Relaxed crystal structures

CsCoO2 (P4/nmm), relaxed in r2SCAN+U:
{"group": "P4/nmm", "origin": 2, "cell": {"a": 3.905, "c": 9.163}, "sites": [["Cs", "2c", 0.25, 0.25, 0.6598], ["Co", "2c", 0.25, 0.25, 0.0715], ["O", "2c", 0.25, 0.25, 0.2607], ["O", "2a", 0.75, 0.25, 0]]}

CsCo2O4 (I4/mmm), relaxed in r2SCAN+U:
{"group": "I4/mmm", "cell": {"a": 3.718, "c": 16.125}, "sites": [["Cs", "2a", 0, 0, 0], ["Co", "4e", 0, 0, 0.295], ["O", "4d", 0, 0.5, 0.25], ["O", "4e", 0, 0, 0.3987]]}

Rb3Co2O5 (Cm), relaxed in r2SCAN+U:
{"group": "Cm", "cell": {"a": 9.997, "b": 5.748, "c": 7.733, "beta": 91.91}, "sites": [["Rb", "2a", 0, 0, 0], ["Rb", "2a", 0.345, 0, 0.3307], ["Rb", "2a", 0.6709, 0, 0.6656], ["Co", "2a", 0.348, 0, 0.763], ["Co", "2a", 1.0124, 0, 0.5657], ["O", "2a", 0.0587, 0, 0.3533], ["O", "2a", 0.1715, 0, 0.7173], ["O", "2a", 0.3912, 0, -0.0175], ["O", "4b", 0.4174, 0.2498, 0.6542]]}

Cs3Co2O5 (Pm), relaxed in r2SCAN+U:
{"group": "Pm", "cell": {"a": 7.535, "b": 5.947, "c": 10.228, "beta": 109.52}, "sites": [["Cs", "1b", 0.4, 0.5, 0.35], ["Cs", "1b", 0.39, 0.5, 0.8322], ["Cs", "1a", 0.5929, 0, 0.1397], ["Cs", "1a", 0.6228, 0, 0.6608], ["Cs", "1b", 0.9307, 0.5, 0.9835], ["Cs", "1a", 0.0768, 0, 0.5158], ["Co", "1a", 0.1121, 0, 0.2043], ["Co", "1a", 0.1336, 0, 0.8546], ["Co", "1b", 0.8672, 0.5, 0.2881], ["Co", "1b", 0.8881, 0.5, 0.6485], ["O", "1a", 0.3456, 0, 0.3162], ["O", "1a", 0.3549, 0, 0.8361], ["O", "1b", 0.6463, 0.5, 0.1619], ["O", "1b", 0.654, 0.5, 0.6459], ["O", "1a", 0.0899, 0, 0.0199], ["O", "1b", 0.9116, 0.5, 0.4771], ["O", "2c", 0.0009, 0.2474, 0.2443], ["O", "2c", 0.9999, 0.2524, 0.7435]]}
